Relaxed surfaces of CaN3Zr2 (P-3m1)

Miller indices refer to the conventional cell with roughly a = 3.3 Å, c = 8.4 Å. A slab's termination, or an adsorbate's site, needn't be the most stable one. Unless it was free, the lattice is the bulk crystal's, which may come from another functional.

A (01-12) slab (5 Ca, 15 N and 10 Zr atoms), relaxed in r2SCAN:
30
Lattice="3.2804 0 0 0 10.0175 0 0 0 24.627" pbc="T T F"
N 1.64 1.92 7.569
Ca 0 9.99 7.557
Zr 0 3.319 7.741
N 1.64 5.023 7.695
N 1.64 8.107 7.737
Zr 0 6.633 7.816
N 0 3.438 9.829
N 0 6.607 9.939
Ca 1.64 1.563 9.996
Zr 1.64 4.979 10.017
Zr 1.64 8.293 10.021
N 0 9.784 10.044
N 1.64 5.051 12.208
Ca 0 3.223 12.314
Zr 0 6.603 12.281
N 1.64 8.231 12.314
Zr 0 9.86 12.346
N 1.64 1.395 12.419
Zr 1.64 1.467 14.61
Ca 1.64 4.882 14.631
N 0 6.679 14.583
Zr 1.64 8.17 14.606
N 0 9.856 14.688
N 0 3.008 14.798
Zr 0 9.83 16.811
N 1.64 1.422 16.932
Zr 0 3.127 16.886
N 1.64 8.356 16.89
N 1.64 4.526 17.058
Ca 0 6.473 17.07

A (01-12) slab with Ca2 beyond the crystal's formula (12 Ca, 30 N and 20 Zr atoms), relaxed in r2SCAN:
62
Lattice="3.2804 0 0 0 20.035 0 0 0 26.9668" pbc="T T F"
Ca 0 9.651 7.403
Ca 0 0.103 7.499
N 1.64 1.849 7.601
N 1.64 4.923 7.705
N 1.64 7.997 7.687
Zr 0 3.303 7.783
Zr 0 6.493 7.814
Ca 1.64 11.716 9.832
N 0 3.388 9.871
N 0 6.562 9.94
N 0 9.785 9.921
N 0 13.615 9.947
Ca 1.64 1.506 10.035
Zr 1.64 4.932 10.037
Zr 1.64 8.271 9.96
Zr 1.64 14.983 10.111
N 0 16.665 10.125
Zr 1.64 18.222 10.128
N 0 19.729 10.082
N 1.64 5.049 12.208
Zr 0 9.884 12.23
N 1.64 15.086 12.215
Zr 0 6.601 12.256
N 1.64 8.242 12.261
N 1.64 11.406 12.321
Ca 0 13.223 12.31
Ca 0 3.184 12.352
Zr 0 16.631 12.407
N 1.64 18.244 12.351
Zr 0 19.869 12.408
N 1.64 1.356 12.473
N 0 6.701 14.494
Ca 1.64 4.873 14.614
Zr 1.64 8.223 14.559
N 0 9.848 14.616
Zr 1.64 11.461 14.56
N 0 16.685 14.646
Zr 1.64 1.456 14.711
Ca 1.64 14.869 14.657
Zr 1.64 18.208 14.737
N 0 19.849 14.706
N 0 3.008 14.759
N 0 13.006 14.752
Zr 0 9.87 16.839
N 1.64 11.427 16.842
Zr 0 3.125 16.929
Ca 0 6.551 16.932
N 1.64 8.362 16.884
Zr 0 13.109 16.856
N 1.64 1.495 17.027
N 1.64 14.477 17.02
N 1.64 18.307 17.045
Zr 0 19.82 17.007
N 1.64 4.668 17.095
Ca 0 16.376 17.135
Zr 1.64 1.564 19.153
Zr 1.64 4.754 19.184
N 0 0.06 19.279
N 0 3.134 19.262
N 0 6.208 19.366
Ca 1.64 7.954 19.468
Ca 1.64 18.441 19.564

A (01-12) slab with N4Zr2 beyond the crystal's formula (8 Ca, 28 N and 18 Zr atoms), relaxed in r2SCAN:
54
Lattice="3.2804 0 0 0 20.035 0 0 0 24.627" pbc="T T F"
Ca 0 0.03 7.511
N 1.64 1.923 7.573
Zr 0 3.328 7.746
N 1.64 4.966 7.721
Zr 0 6.651 7.809
N 1.64 15.397 7.82
Zr 0 16.659 7.782
N 1.64 18.299 7.818
N 1.64 7.92 7.876
Ca 1.64 11.584 9.823
Zr 1.64 14.794 9.812
N 0 3.435 9.85
Zr 1.64 8.351 9.914
N 0 13.435 9.941
N 0 16.681 9.942
Zr 1.64 18.372 9.939
Ca 1.64 1.598 9.997
Zr 1.64 4.96 10.014
N 0 6.631 9.973
N 0 19.809 10.094
N 0 9.795 10.179
N 1.64 5.079 12.209
N 1.64 15.134 12.178
Ca 0 3.223 12.314
Zr 0 6.594 12.283
N 1.64 8.231 12.333
Ca 0 13.24 12.314
Zr 0 16.543 12.271
N 1.64 18.25 12.294
Zr 0 19.886 12.344
N 1.64 1.366 12.418
Zr 0 9.937 12.356
N 1.64 11.347 12.449
N 0 16.685 14.448
N 0 6.672 14.533
Zr 1.64 1.485 14.613
Ca 1.64 4.848 14.63
Zr 1.64 8.109 14.688
N 0 9.799 14.685
N 0 13.046 14.687
Zr 1.64 18.129 14.713
N 0 19.85 14.654
N 0 3.011 14.777
Zr 1.64 11.686 14.815
Ca 1.64 14.897 14.804
N 1.64 8.181 16.809
Zr 0 9.821 16.845
N 1.64 11.084 16.807
N 1.64 18.56 16.751
Zr 0 19.829 16.818
N 1.64 1.48 16.906
Zr 0 3.117 16.881
N 1.64 4.522 17.054
Ca 0 6.415 17.116

A (01-12) slab with N6Zr4 beyond the crystal's formula (8 Ca, 30 N and 20 Zr atoms), relaxed in r2SCAN:
58
Lattice="6.5609 0 0 0 10.0175 0 0 0 24.627" pbc="T T F"
Ca 3.28 0.017 7.441
N 1.702 2.058 7.561
N 4.859 2.058 7.561
Zr 0 3.268 7.682
Zr 3.28 3.356 7.707
N 1.615 5.083 7.724
N 4.946 5.083 7.724
Zr 3.28 6.63 7.82
Zr 0 6.719 7.781
N 1.702 8.047 7.817
N 4.859 8.047 7.817
N 0 3.437 9.816
Ca 1.612 1.545 9.9
Ca 4.949 1.545 9.9
N 3.28 3.466 9.855
N 0 6.621 9.921
Zr 1.63 8.338 9.948
Zr 4.93 8.338 9.948
Zr 1.633 4.95 9.991
Zr 4.927 4.95 9.991
N 3.28 6.61 9.964
N 3.28 9.791 10.031
N 0 9.743 10.2
N 1.639 5.073 12.196
N 4.922 5.073 12.196
Ca 0 3.223 12.314
Ca 3.28 3.223 12.314
Zr 0 6.593 12.286
Zr 3.28 6.593 12.289
N 1.654 8.231 12.314
N 4.907 8.231 12.314
Zr 0 9.87 12.341
Zr 3.28 9.87 12.338
N 1.639 1.372 12.431
N 4.922 1.372 12.431
N 0 6.72 14.427
Zr 1.633 1.495 14.636
Zr 4.927 1.495 14.636
N 3.28 6.672 14.596
Ca 1.612 4.9 14.727
Ca 4.949 4.9 14.727
Zr 1.63 8.125 14.679
Zr 4.93 8.125 14.679
N 0 9.842 14.706
N 3.28 9.853 14.663
N 0 3.009 14.811
N 3.28 2.979 14.772
N 1.702 8.416 16.81
N 4.859 8.416 16.81
Zr 0 9.744 16.846
Zr 3.28 9.833 16.807
N 1.615 1.362 16.903
N 4.946 1.362 16.903
Zr 3.28 3.089 16.92
Zr 0 3.178 16.945
N 1.702 4.388 17.066
N 4.859 4.388 17.066
Ca 3.28 6.429 17.186
